Relaxed point defects in Zn8TeSe4S3 (P3m1)

Each is one defect in a periodic cell, named by the atoms that it adds and removes. Nearby atoms may have rearranged, and its site needn't be the most stable one. Unless it was free, the lattice is the bulk crystal's, which may come from another functional.

One interstitial Se atom (S21Se29Te7Zn56, charge -2), relaxed in r2SCAN:
113
Lattice="-7.9374 -6.874 0 -9.9217 3.437 0 -1.9843 3.437 -26.0728" pbc="T T T"
Zn -9.933 -1.151 -25.998
Zn -13.895 -1.149 -26.016
Zn -15.891 2.28 -26.011
Zn -11.917 2.288 -26.014
Zn -7.942 2.284 -26.034
Zn -3.972 2.28 -25.999
Zn -9.93 5.725 -25.993
Te -13.864 -1.145 -23.418
Te -9.911 -1.136 -23.396
Te -15.876 2.276 -23.413
Te -11.915 2.314 -23.417
Te -7.927 2.292 -23.44
Te -3.971 2.288 -23.397
Te -9.907 5.717 -23.388
Zn -11.888 -2.288 -22.254
Zn -7.933 -2.295 -22.25
Zn -13.878 1.149 -22.277
Zn -5.968 1.132 -22.281
Zn -9.924 1.188 -22.289
Zn -7.891 4.577 -22.277
Zn -11.902 4.597 -22.236
Se -11.869 -2.313 -19.859
Se -7.981 -2.319 -19.855
Se -13.897 1.147 -19.874
Se -6.006 1.102 -19.894
Se -9.964 1.189 -19.902
Se -7.89 4.576 -19.893
Se -11.921 4.637 -19.842
Zn -13.836 -1.166 -19.017
Zn -6.007 -1.199 -19.016
Zn -7.968 2.284 -18.99
Zn -11.934 2.352 -19.017
Zn -4.054 2.254 -18.853
Zn -17.816 -1.18 -18.831
Zn -9.934 -1.095 -18.845
Se -9.874 -3.433 -16.894
S -17.227 -1.561 -16.655
S -6.043 -1.418 -16.688
S -13.587 -1.079 -16.694
S -9.905 -0.423 -16.663
S -4.646 2.032 -16.655
S -7.969 2.283 -16.667
S -12.11 2.542 -16.693
Zn -7.752 -2.836 -15.976
Zn -15.299 -2.448 -15.998
Zn -11.525 -1.938 -16.008
Zn -6.357 0.764 -15.995
Zn -13.884 1.154 -16.011
Zn -2.53 1.319 -15.999
Zn -10.099 1.686 -15.986
Se -15.782 -2.324 -13.485
Se -11.875 -2.274 -13.539
Se -7.92 -2.319 -13.527
Se -13.889 1.141 -13.51
Se -6.015 1.079 -13.485
Se -9.949 1.229 -13.487
Se -2.014 1.156 -13.537
Zn -17.832 -1.186 -12.767
Zn -9.907 -1.117 -12.759
Zn -4.008 2.281 -12.76
Zn -13.844 -1.152 -12.672
Zn -5.963 -1.191 -12.657
Zn -11.938 2.32 -12.669
Zn -7.938 2.278 -12.636
S -7.931 -4.599 -10.362
S -9.908 -1.135 -10.353
S -3.975 2.298 -10.357
S -5.949 -1.155 -10.295
S -13.878 -1.139 -10.305
S -11.921 2.296 -10.302
S -7.939 2.287 -10.277
Zn -15.87 -2.285 -9.655
Zn -11.883 -2.283 -9.678
Zn -7.938 -2.304 -9.683
Zn -9.929 1.148 -9.65
Zn -1.987 1.164 -9.676
Zn -13.887 1.146 -9.631
Zn -5.943 1.154 -9.649
Se -15.88 -2.283 -7.163
Se -11.905 -2.29 -7.178
Se -7.947 -2.289 -7.182
Se -9.93 1.146 -7.16
Se -5.957 1.148 -7.16
Se -1.989 1.155 -7.176
Se -13.9 1.148 -7.147
Zn -11.911 -4.583 -6.308
Zn -7.946 -4.579 -6.312
Zn -13.891 -1.155 -6.308
Zn -9.928 -1.152 -6.308
Zn -5.972 -1.148 -6.304
Zn -11.915 2.299 -6.311
Zn -7.947 2.292 -6.311
S -11.909 -4.582 -3.968
S -7.944 -4.584 -3.968
S -13.893 -1.151 -3.965
S -9.922 -1.147 -3.966
S -5.955 -1.144 -3.96
S -11.906 2.297 -3.967
S -7.941 2.295 -3.969
Zn -9.925 -5.721 -3.253
Zn -15.881 -2.285 -3.255
Zn -11.906 -2.287 -3.26
Zn -7.937 -2.291 -3.259
Zn -3.962 -2.29 -3.264
Zn -9.92 1.15 -3.262
Zn -5.956 1.153 -3.26
Se -9.925 -5.735 -0.807
Se -15.888 -2.294 -0.81
Se -11.915 -2.29 -0.814
Se -7.947 -2.296 -0.813
Se -3.968 -2.298 -0.816
Se -9.924 1.147 -0.813
Se -5.96 1.151 -0.813

One interstitial Te atom (S21Se28Te8Zn56, charge -2), loosely relaxed in r2SCAN:
113
Lattice="-7.9374 -6.874 0 -9.9217 3.437 0 -1.9843 3.437 -26.0728" pbc="T T T"
Zn -15.89 2.284 -26.068
Zn -11.914 2.289 -26.067
Zn -9.93 -1.148 -26.045
Zn -3.967 2.279 -26.048
Zn -9.924 5.726 -26.045
Te -13.859 -1.13 -23.475
Te -15.869 2.287 -23.477
Te -11.915 2.315 -23.476
Te -7.931 2.292 -23.506
Te -9.906 -1.125 -23.444
Te -3.97 2.291 -23.447
Te -9.905 5.723 -23.439
Zn -11.889 -2.278 -22.304
Zn -7.919 -2.282 -22.305
Zn -5.974 1.138 -22.342
Zn -13.878 1.16 -22.333
Zn -9.922 1.199 -22.344
Zn -11.903 4.595 -22.287
Zn -7.883 4.577 -22.345
Se -6.002 1.103 -19.955
Se -9.957 1.2 -19.96
Se -7.873 4.568 -19.96
Se -11.874 -2.307 -19.912
Se -7.971 -2.301 -19.915
Se -13.893 1.148 -19.929
Se -11.903 4.628 -19.899
Zn -13.836 -1.159 -19.06
Zn -5.996 -1.192 -19.067
Zn -11.931 2.347 -19.068
Zn -7.958 2.28 -19.042
Zn -17.776 -1.174 -18.911
Zn -9.939 -1.071 -18.907
Zn -4.048 2.241 -18.909
Te -9.88 -3.434 -16.902
S -17.147 -1.57 -16.736
S -6.008 -1.411 -16.736
S -13.603 -1.058 -16.734
S -9.919 -0.347 -16.727
S -4.71 1.962 -16.725
S -7.976 2.281 -16.715
S -12.116 2.507 -16.739
Zn -7.604 -2.866 -15.968
Zn -15.257 -2.487 -16.025
Zn -11.561 -1.791 -15.987
Zn -6.421 0.734 -16.014
Zn -13.883 1.152 -16.022
Zn -2.65 1.2 -15.992
Zn -10.093 1.739 -15.996
Se -15.78 -2.314 -13.523
Se -11.89 -2.256 -13.548
Se -7.896 -2.317 -13.541
Se -13.889 1.147 -13.529
Se -6.021 1.086 -13.518
Se -2.03 1.139 -13.55
Se -9.951 1.236 -13.515
Zn -17.842 -1.189 -12.807
Zn -9.899 -1.118 -12.805
Zn -4.015 2.29 -12.793
Zn -5.952 -1.176 -12.674
Zn -13.854 -1.14 -12.681
Zn -11.94 2.317 -12.675
Zn -7.938 2.291 -12.679
S -7.937 -4.6 -10.4
S -9.906 -1.14 -10.398
S -3.981 2.3 -10.39
S -5.946 -1.154 -10.318
S -13.886 -1.136 -10.323
S -11.92 2.289 -10.32
S -7.941 2.288 -10.319
Zn -15.88 -2.286 -9.697
Zn -11.885 -2.283 -9.716
Zn -7.94 -2.305 -9.717
Zn -13.888 1.146 -9.651
Zn -9.925 1.139 -9.694
Zn -5.946 1.156 -9.689
Zn -1.992 1.162 -9.715
Se -15.883 -2.292 -7.207
Se -11.907 -2.29 -7.222
Se -7.947 -2.296 -7.222
Se -13.896 1.144 -7.177
Se -9.934 1.142 -7.207
Se -5.954 1.146 -7.202
Se -1.987 1.15 -7.22
Zn -11.906 -4.583 -6.362
Zn -7.943 -4.587 -6.357
Zn -13.896 -1.162 -6.358
Zn -9.93 -1.153 -6.361
Zn -5.971 -1.153 -6.357
Zn -11.912 2.296 -6.351
Zn -7.951 2.282 -6.364
S -11.902 -4.582 -4.02
S -7.938 -4.583 -4.016
S -13.893 -1.15 -4.016
S -9.925 -1.147 -4.02
S -5.958 -1.147 -4.014
S -11.903 2.293 -4.01
S -7.938 2.29 -4.021
Zn -9.915 -5.723 -3.303
Zn -15.878 -2.289 -3.306
Zn -11.909 -2.287 -3.308
Zn -7.941 -2.289 -3.308
Zn -3.963 -2.288 -3.311
Zn -9.917 1.147 -3.306
Zn -5.95 1.151 -3.313
Se -9.921 -5.734 -0.857
Se -15.887 -2.292 -0.86
Se -11.913 -2.29 -0.863
Se -7.946 -2.295 -0.863
Se -3.966 -2.295 -0.865
Se -9.919 1.147 -0.859
Se -5.956 1.153 -0.867
Zn -11.906 -4.587 0.001
Zn -5.956 -1.15 -0.022

One interstitial Te atom (S21Se28Te8Zn56, charge -1, atomic moments summing to 0.7 μB), loosely relaxed in r2SCAN:
113
Lattice="-7.9374 -6.874 0 -9.9217 3.437 0 -1.9843 3.437 -26.0728" pbc="T T T"
Zn -9.913 -1.146 -26.063
Zn -15.866 2.289 -26.065
Zn -3.956 2.283 -26.068
Zn -9.916 5.729 -26.057
Te -13.888 -1.088 -23.492
Te -9.906 -1.094 -23.463
Te -15.857 2.325 -23.455
Te -3.957 2.318 -23.461
Te -11.919 2.37 -23.489
Te -7.875 2.359 -23.528
Te -9.918 5.756 -23.438
Zn -9.886 1.265 -22.486
Zn -11.92 -2.247 -22.396
Zn -7.918 -2.246 -22.339
Zn -13.855 1.188 -22.323
Zn -5.953 1.182 -22.345
Zn -11.903 4.645 -22.275
Zn -7.906 4.626 -22.335
Se -9.919 1.324 -20.107
Se -11.942 -2.293 -19.996
Se -7.956 -2.247 -19.93
Se -5.98 1.143 -19.938
Se -13.856 1.172 -19.898
Se -7.918 4.624 -19.926
Se -11.928 4.653 -19.861
Zn -9.985 -0.981 -19.225
Zn -5.961 -1.163 -19.073
Zn -7.953 2.313 -19.082
Zn -17.842 -1.12 -18.991
Zn -13.86 -1.139 -19.037
Zn -11.878 2.329 -18.988
Zn -4.035 2.321 -18.993
S -10.806 -0.173 -17.228
Te -9.877 -2.66 -16.753
S -17.564 -1.467 -16.697
S -5.891 -1.33 -16.726
S -13.932 -1.149 -16.687
S -4.426 2.082 -16.708
S -7.942 2.192 -16.737
S -12.028 2.649 -16.675
Zn -2.118 1.496 -16.056
Zn -15.677 -2.485 -15.97
Zn -6.186 0.854 -15.979
Zn -13.748 1.168 -16.018
Zn -10.026 1.522 -16.012
Zn -7.513 -2.688 -15.862
Zn -12.285 -2.566 -15.879
Se -9.917 1.127 -13.57
Se -15.843 -2.361 -13.494
Se -7.839 -2.363 -13.456
Se -11.959 -2.344 -13.46
Se -13.852 1.1 -13.531
Se -5.979 1.061 -13.511
Se -1.995 1.143 -13.546
Zn -9.903 -1.202 -12.812
Zn -17.856 -1.231 -12.684
Zn -7.937 2.221 -12.669
Zn -3.985 2.218 -12.685
Zn -11.891 2.279 -12.705
Zn -13.908 -1.176 -12.628
Zn -5.891 -1.197 -12.628
S -9.898 -1.188 -10.417
S -11.89 2.248 -10.35
S -7.92 -4.643 -10.335
S -13.883 -1.182 -10.296
S -5.922 -1.191 -10.299
S -7.923 2.237 -10.326
S -3.955 2.236 -10.335
Zn -11.867 -2.33 -9.693
Zn -7.926 -2.336 -9.69
Zn -9.912 1.092 -9.681
Zn -1.966 1.097 -9.656
Zn -15.862 -2.342 -9.643
Zn -13.859 1.112 -9.638
Zn -5.933 1.107 -9.648
Se -15.861 -2.328 -7.181
Se -11.883 -2.328 -7.214
Se -7.924 -2.321 -7.211
Se -13.876 1.112 -7.178
Se -9.91 1.104 -7.21
Se -5.938 1.115 -7.187
Se -1.966 1.105 -7.189
Zn -13.869 -1.192 -6.352
Zn -11.887 -4.62 -6.349
Zn -7.925 -4.613 -6.349
Zn -9.907 -1.187 -6.349
Zn -5.945 -1.181 -6.347
Zn -11.89 2.248 -6.348
Zn -7.934 2.248 -6.349
S -11.885 -4.603 -4.014
S -7.917 -4.604 -4.01
S -13.871 -1.174 -4.015
S -9.9 -1.163 -4.013
S -5.933 -1.166 -4.008
S -11.886 2.275 -4.013
S -7.926 2.27 -4.016
Zn -9.897 -5.741 -3.305
Zn -15.855 -2.312 -3.304
Zn -11.885 -2.307 -3.314
Zn -7.917 -2.307 -3.306
Zn -3.94 -2.313 -3.318
Zn -9.905 1.133 -3.312
Zn -5.937 1.137 -3.318
Se -9.907 -5.731 -0.855
Se -15.864 -2.288 -0.852
Se -11.899 -2.285 -0.868
Se -7.928 -2.287 -0.856
Se -3.946 -2.297 -0.871
Se -9.907 1.156 -0.866
Se -5.949 1.16 -0.873
Zn -11.899 -4.583 -0.026
Zn -9.921 -1.136 -0.017
Zn -5.93 -1.139 -0.048

One interstitial Zn atom (S21Se28Te7Zn57, charge +2), relaxed in r2SCAN:
113
Lattice="-7.9374 -6.874 0 -9.9217 3.437 0 -1.9843 3.437 -26.0728" pbc="T T T"
Zn -11.917 2.276 -26.06
Zn -17.855 1.14 -24.593
Te -13.86 -1.152 -23.452
Te -3.98 2.259 -23.452
Te -9.981 -1.112 -23.437
Te -15.818 2.328 -23.43
Te -11.9 2.289 -23.419
Te -7.95 2.324 -23.444
Te -9.927 5.655 -23.429
Zn -11.939 -2.37 -22.266
Zn -13.833 1.095 -22.262
Zn -9.889 1.221 -22.259
Zn -6 1.228 -22.265
Zn -11.978 4.565 -22.259
Zn -7.851 4.602 -22.262
Zn -7.95 -2.288 -22.098
Se -11.924 -2.296 -19.874
Se -13.898 1.14 -19.869
Se -9.929 1.147 -19.867
Se -5.962 1.148 -19.873
Se -11.917 4.582 -19.867
Se -7.943 4.578 -19.872
Se -7.95 -2.292 -19.772
Zn -17.867 -1.192 -18.973
Zn -13.908 -1.152 -18.982
Zn -9.976 -1.135 -18.975
Zn -5.928 -1.133 -18.974
Zn -11.919 2.286 -18.982
Zn -7.945 2.282 -18.982
Zn -3.978 2.289 -18.982
S -17.861 -1.155 -16.671
S -9.936 -1.151 -16.671
S -13.897 -1.149 -16.676
S -5.957 -1.148 -16.671
S -11.91 2.283 -16.675
S -7.938 2.286 -16.675
S -3.972 2.288 -16.675
Zn -15.872 -2.296 -15.955
Zn -7.946 -2.289 -15.954
Zn -13.894 1.145 -15.955
Zn -9.922 1.145 -15.959
Zn -5.95 1.147 -15.954
Zn -11.907 4.575 -15.959
Zn -11.917 -2.292 -15.95
Se -15.883 -2.296 -13.521
Se -11.921 -2.298 -13.518
Se -7.948 -2.293 -13.522
Se -13.9 1.141 -13.523
Se -9.933 1.141 -13.525
Se -5.963 1.144 -13.522
Se -1.992 1.136 -13.524
Zn -17.869 -1.154 -12.688
Zn -13.906 -1.153 -12.682
Zn -9.94 -1.153 -12.688
Zn -5.964 -1.151 -12.686
Zn -11.918 2.278 -12.682
Zn -7.95 2.282 -12.685
Zn -3.976 2.277 -12.685
S -7.942 -4.589 -10.352
S -9.929 -1.154 -10.355
S -5.958 -1.15 -10.354
S -11.913 2.285 -10.351
S -7.948 2.288 -10.35
S -3.978 2.282 -10.353
S -13.899 -1.152 -10.348
Zn -15.88 -2.293 -9.679
Zn -11.909 -2.297 -9.687
Zn -7.937 -2.293 -9.687
Zn -13.893 1.144 -9.686
Zn -9.93 1.142 -9.686
Zn -5.964 1.146 -9.68
Zn -1.991 1.145 -9.687
Se -15.886 -2.298 -7.184
Se -11.909 -2.299 -7.209
Se -7.946 -2.288 -7.209
Se -13.904 1.147 -7.208
Se -9.94 1.134 -7.208
Se -5.958 1.138 -7.204
Se -2.004 1.137 -7.207
Zn -11.921 -4.589 -6.373
Zn -7.967 -4.581 -6.404
Zn -9.932 -1.158 -6.374
Zn -5.964 -1.156 -6.379
Zn -13.886 -1.145 -6.404
Zn -11.921 2.28 -6.382
Zn -7.953 2.258 -6.398
S -11.911 -4.589 -4.014
S -7.96 -4.579 -4.02
S -9.93 -1.153 -4.014
S -13.886 -1.146 -4.022
S -5.96 -1.146 -4.017
S -11.917 2.28 -4.018
S -7.951 2.274 -4.018
Zn -15.883 -2.29 -3.683
Zn -9.939 -5.747 -3.38
Zn -11.9 -2.305 -3.375
Zn -7.938 -2.271 -3.375
Zn -3.981 -2.278 -3.38
Zn -9.948 1.134 -3.371
Zn -5.944 1.144 -3.38
Se -9.956 -5.753 -0.884
Se -15.881 -2.295 -0.913
Se -11.882 -2.317 -0.876
Se -7.942 -2.256 -0.874
Se -3.984 -2.26 -0.881
Se -9.965 1.12 -0.871
Se -5.933 1.129 -0.882
Zn -8.044 -4.533 -0.142
Zn -13.794 -1.094 -0.127
Zn -7.951 2.165 -0.128
Zn -11.918 -4.595 -0.018
Zn -5.961 -1.152 -0.006
Zn -1.996 -1.154 -0.015

One interstitial Zn atom (S21Se28Te7Zn57, charge +1, atomic moments summing to 0.6 μB), relaxed in r2SCAN:
113
Lattice="-7.9374 -6.874 0 -9.9217 3.437 0 -1.9843 3.437 -26.0728" pbc="T T T"
Zn -11.916 2.278 -26.062
Zn -17.845 1.123 -24.665
Te -13.869 -1.152 -23.448
Te -9.969 -1.115 -23.394
Te -15.813 2.328 -23.376
Te -11.899 2.274 -23.419
Te -7.934 2.305 -23.446
Te -3.965 2.277 -23.445
Te -9.923 5.638 -23.355
Zn -11.935 -2.341 -22.269
Zn -13.838 1.097 -22.259
Zn -9.889 1.211 -22.26
Zn -5.972 1.221 -22.265
Zn -11.968 4.548 -22.253
Zn -7.854 4.579 -22.261
Zn -7.931 -2.299 -22.11
Se -11.923 -2.298 -19.863
Se -13.893 1.138 -19.854
Se -9.928 1.155 -19.855
Se -5.967 1.156 -19.857
Se -7.936 4.582 -19.856
Se -7.951 -2.288 -19.757
Se -11.923 4.578 -19.848
Zn -17.869 -1.183 -18.982
Zn -13.901 -1.153 -18.983
Zn -9.971 -1.133 -18.981
Zn -5.934 -1.133 -18.984
Zn -11.92 2.285 -18.982
Zn -7.948 2.292 -18.98
Zn -3.981 2.288 -18.984
S -17.862 -1.157 -16.667
S -9.938 -1.151 -16.666
S -13.897 -1.149 -16.667
S -5.953 -1.145 -16.668
S -11.911 2.283 -16.666
S -7.941 2.288 -16.664
S -3.972 2.29 -16.667
Zn -15.874 -2.294 -15.959
Zn -11.917 -2.29 -15.955
Zn -7.944 -2.291 -15.974
Zn -13.895 1.145 -15.961
Zn -9.924 1.144 -15.966
Zn -5.951 1.149 -15.961
Zn -11.907 4.577 -15.967
Se -15.885 -2.295 -13.518
Se -11.92 -2.297 -13.516
Se -7.949 -2.292 -13.531
Se -13.901 1.143 -13.522
Se -9.932 1.141 -13.526
Se -5.964 1.142 -13.521
Se -1.99 1.137 -13.524
Zn -13.906 -1.153 -12.68
Zn -9.938 -1.153 -12.688
Zn -5.967 -1.153 -12.684
Zn -17.87 -1.15 -12.685
Zn -11.917 2.278 -12.681
Zn -7.95 2.282 -12.682
Zn -3.976 2.276 -12.686
S -7.944 -4.587 -10.353
S -13.897 -1.152 -10.35
S -9.928 -1.154 -10.36
S -5.959 -1.15 -10.357
S -11.913 2.284 -10.356
S -7.947 2.288 -10.351
S -3.979 2.283 -10.36
Zn -15.88 -2.292 -9.668
Zn -11.906 -2.298 -9.684
Zn -7.938 -2.289 -9.682
Zn -13.894 1.146 -9.685
Zn -9.932 1.141 -9.684
Zn -5.96 1.144 -9.678
Zn -1.996 1.143 -9.685
Se -15.889 -2.294 -7.2
Se -11.902 -2.306 -7.223
Se -7.948 -2.276 -7.222
Se -9.954 1.137 -7.222
Se -5.955 1.13 -7.22
Se -2.013 1.132 -7.223
Se -13.901 1.158 -7.223
Zn -11.927 -4.593 -6.368
Zn -7.982 -4.574 -6.422
Zn -9.937 -1.152 -6.364
Zn -5.964 -1.16 -6.363
Zn -13.876 -1.139 -6.424
Zn -11.923 2.286 -6.356
Zn -7.955 2.252 -6.422
S -7.992 -4.56 -4.078
S -13.859 -1.129 -4.08
S -7.947 2.244 -4.079
S -11.924 -4.586 -4.018
S -5.959 -1.157 -4.014
S -9.934 -1.148 -4.015
S -11.908 2.291 -4.007
Zn -15.886 -2.287 -3.65
Zn -9.934 -5.725 -3.355
Zn -11.914 -2.291 -3.35
Zn -7.948 -2.287 -3.354
Zn -3.969 -2.291 -3.36
Zn -5.963 1.14 -3.358
Zn -9.925 1.143 -3.348
Se -15.895 -2.292 -1.172
Se -9.938 -5.747 -0.863
Se -11.912 -2.296 -0.854
Se -7.947 -2.29 -0.859
Se -3.986 -2.292 -0.865
Se -9.932 1.134 -0.852
Se -5.961 1.145 -0.863
Zn -7.957 -4.591 -0.11
Zn -13.906 -1.154 -0.1
Zn -7.949 2.281 -0.082
Zn -11.917 -4.592 -0.025
Zn -1.995 -1.166 -0.019
Zn -5.967 -1.15 -0.021

S in place of one Zn atom (S22Se28Te7Zn55, charge +2), loosely relaxed in r2SCAN:
112
Lattice="-7.9374 -6.874 0 -9.9217 3.437 0 -1.9843 3.437 -26.0728" pbc="T T T"
Te -9.979 -1.122 -23.57
Te -15.871 2.365 -23.58
Te -13.765 -1.133 -23.453
Te -3.982 2.204 -23.453
Te -9.845 5.628 -23.52
Te -11.931 2.291 -23.446
Te -8.015 2.37 -23.45
S -7.936 -2.234 -22.768
Zn -11.873 -2.41 -22.205
Zn -13.924 1.136 -22.219
Zn -9.928 1.171 -22.22
Zn -6.045 1.239 -22.211
Zn -11.883 4.601 -22.223
Zn -7.787 4.658 -22.194
Se -11.892 -2.292 -19.839
Se -9.93 1.118 -19.845
Se -5.958 1.125 -19.843
Se -13.919 1.154 -19.844
Se -11.886 4.584 -19.845
Se -7.939 4.584 -19.831
Se -7.942 -2.306 -19.733
Zn -13.891 -1.15 -18.963
Zn -11.914 2.281 -18.978
Zn -7.942 2.273 -18.973
Zn -3.967 2.282 -18.975
Zn -9.886 -1.182 -18.912
Zn -6.006 -1.179 -18.908
Zn -17.862 -1.118 -18.908
S -13.887 -1.149 -16.661
S -11.903 2.285 -16.672
S -7.932 2.283 -16.668
S -3.962 2.288 -16.669
S -17.855 -1.167 -16.614
S -9.934 -1.144 -16.619
S -5.942 -1.141 -16.615
Zn -15.861 -2.303 -15.94
Zn -11.909 -2.292 -15.934
Zn -7.938 -2.289 -15.939
Zn -13.881 1.146 -15.938
Zn -9.917 1.153 -15.941
Zn -5.939 1.154 -15.937
Zn -11.905 4.572 -15.935
Se -15.875 -2.295 -13.51
Se -11.909 -2.294 -13.506
Se -7.94 -2.288 -13.506
Se -13.89 1.14 -13.51
Se -5.954 1.15 -13.509
Se -1.991 1.141 -13.505
Se -9.924 1.151 -13.51
Zn -13.897 -1.156 -12.673
Zn -17.862 -1.148 -12.682
Zn -9.927 -1.145 -12.675
Zn -5.955 -1.149 -12.679
Zn -11.913 2.284 -12.669
Zn -7.939 2.286 -12.669
Zn -3.972 2.285 -12.666
S -7.934 -4.583 -10.348
S -13.891 -1.15 -10.341
S -9.92 -1.146 -10.341
S -5.949 -1.143 -10.346
S -11.906 2.294 -10.339
S -7.939 2.291 -10.338
S -3.968 2.29 -10.336
Zn -15.874 -2.288 -9.663
Zn -11.9 -2.288 -9.666
Zn -7.928 -2.288 -9.674
Zn -13.887 1.145 -9.677
Zn -9.922 1.15 -9.667
Zn -5.955 1.151 -9.664
Zn -1.979 1.155 -9.665
Se -15.879 -2.286 -7.184
Se -11.909 -2.29 -7.192
Se -7.937 -2.288 -7.197
Se -13.894 1.145 -7.198
Se -9.921 1.145 -7.193
Se -5.959 1.148 -7.191
Se -1.989 1.149 -7.19
Zn -11.916 -4.584 -6.373
Zn -7.945 -4.581 -6.371
Zn -9.924 -1.152 -6.378
Zn -13.893 -1.147 -6.371
Zn -5.954 -1.148 -6.381
Zn -11.911 2.286 -6.386
Zn -7.945 2.289 -6.369
S -11.903 -4.581 -4.012
S -7.939 -4.577 -4
S -13.888 -1.139 -4.001
S -9.924 -1.142 -4.015
S -5.954 -1.14 -4.016
S -11.904 2.29 -4.019
S -7.938 2.285 -4.005
Zn -9.923 -5.731 -3.396
Zn -15.873 -2.291 -3.422
Zn -11.9 -2.289 -3.396
Zn -7.937 -2.271 -3.396
Zn -3.966 -2.272 -3.399
Zn -9.925 1.146 -3.389
Zn -5.943 1.151 -3.393
Se -9.945 -5.74 -0.884
Se -15.885 -2.303 -0.891
Se -11.896 -2.303 -0.885
Se -7.942 -2.259 -0.886
Se -3.972 -2.256 -0.886
Se -9.938 1.137 -0.877
Se -5.937 1.143 -0.885
Zn -13.893 -1.135 -0.253
Zn -7.958 -4.57 -0.237
Zn -7.938 2.262 -0.169
Zn -11.918 -4.586 -0.064
Zn -9.935 -1.149 -0.064
Zn -5.958 -1.144 -0.07
Zn -1.979 -1.149 -0.063

S in place of one Zn atom (S22Se28Te7Zn55, charge +1, atomic moments summing to 0.6 μB), loosely relaxed in r2SCAN:
112
Lattice="-7.9374 -6.874 0 -9.9217 3.437 0 -1.9843 3.437 -26.0728" pbc="T T T"
Te -10.056 -1.028 -23.571
Te -15.745 2.375 -23.584
Te -9.852 5.549 -23.539
Te -13.814 -1.156 -23.444
Te -11.964 2.312 -23.426
Te -7.983 2.312 -23.428
Te -3.964 2.266 -23.43
S -7.943 -2.219 -23.137
Zn -11.873 -2.354 -22.205
Zn -13.915 1.088 -22.2
Zn -9.95 1.215 -22.213
Zn -6.001 1.2 -22.225
Zn -11.888 4.618 -22.227
Zn -7.82 4.607 -22.202
Se -7.94 -2.308 -19.85
Se -11.883 -2.287 -19.824
Se -9.933 1.123 -19.829
Se -5.956 1.12 -19.837
Se -13.92 1.157 -19.82
Se -11.882 4.589 -19.834
Se -7.942 4.588 -19.823
Zn -13.885 -1.151 -18.98
Zn -11.913 2.287 -18.983
Zn -7.941 2.28 -18.988
Zn -3.97 2.278 -18.983
Zn -9.832 -1.205 -18.935
Zn -6.056 -1.204 -18.928
Zn -17.859 -1.063 -18.925
S -13.887 -1.151 -16.661
S -11.904 2.284 -16.662
S -7.933 2.284 -16.665
S -3.963 2.287 -16.661
S -17.854 -1.163 -16.615
S -9.932 -1.144 -16.622
S -5.945 -1.145 -16.617
Zn -15.863 -2.301 -15.952
Zn -7.939 -2.288 -15.952
Zn -13.885 1.145 -15.952
Zn -9.916 1.149 -15.952
Zn -5.942 1.149 -15.954
Zn -11.901 4.573 -15.952
Zn -11.907 -2.292 -15.947
Se -15.877 -2.296 -13.511
Se -11.908 -2.295 -13.506
Se -7.94 -2.289 -13.505
Se -13.892 1.139 -13.511
Se -5.954 1.149 -13.513
Se -1.99 1.14 -13.509
Se -9.924 1.151 -13.51
Zn -13.898 -1.157 -12.68
Zn -17.864 -1.149 -12.685
Zn -9.927 -1.146 -12.679
Zn -5.956 -1.148 -12.683
Zn -11.914 2.283 -12.676
Zn -7.938 2.285 -12.676
Zn -3.971 2.283 -12.673
S -7.934 -4.584 -10.348
S -13.89 -1.152 -10.345
S -9.921 -1.146 -10.342
S -5.949 -1.145 -10.346
S -11.906 2.293 -10.342
S -7.939 2.29 -10.342
S -3.968 2.29 -10.339
Zn -15.873 -2.29 -9.657
Zn -11.901 -2.288 -9.658
Zn -7.929 -2.29 -9.667
Zn -13.886 1.143 -9.67
Zn -9.921 1.15 -9.661
Zn -5.956 1.151 -9.657
Zn -1.98 1.154 -9.657
Se -15.879 -2.29 -7.187
Se -11.909 -2.288 -7.191
Se -7.936 -2.293 -7.197
Se -13.893 1.145 -7.198
Se -9.929 1.144 -7.194
Se -5.961 1.148 -7.192
Se -1.987 1.148 -7.189
Zn -11.915 -4.585 -6.366
Zn -7.94 -4.587 -6.353
Zn -13.897 -1.15 -6.359
Zn -9.922 -1.153 -6.366
Zn -5.955 -1.15 -6.368
Zn -11.914 2.288 -6.363
Zn -7.952 2.286 -6.361
S -11.906 -4.583 -4.02
S -7.935 -4.578 -3.999
S -13.895 -1.144 -4.003
S -9.923 -1.142 -4.019
S -5.952 -1.144 -4.02
S -11.904 2.293 -4.015
S -7.938 2.296 -4.008
Zn -9.924 -5.724 -3.377
Zn -11.902 -2.29 -3.383
Zn -7.936 -2.273 -3.377
Zn -3.963 -2.275 -3.375
Zn -9.922 1.148 -3.37
Zn -5.946 1.146 -3.378
Zn -15.876 -2.285 -3.332
Se -9.95 -5.743 -0.894
Se -11.878 -2.312 -0.901
Se -3.97 -2.255 -0.889
Se -7.942 -2.25 -0.891
Se -9.947 1.138 -0.883
Se -5.937 1.132 -0.894
Se -15.884 -2.292 -0.837
Zn -7.984 -4.557 -0.171
Zn -13.858 -1.132 -0.195
Zn -7.939 2.246 -0.128
Zn -11.92 -4.591 -0.049
Zn -9.933 -1.145 -0.031
Zn -5.956 -1.148 -0.033
Zn -1.983 -1.145 -0.03
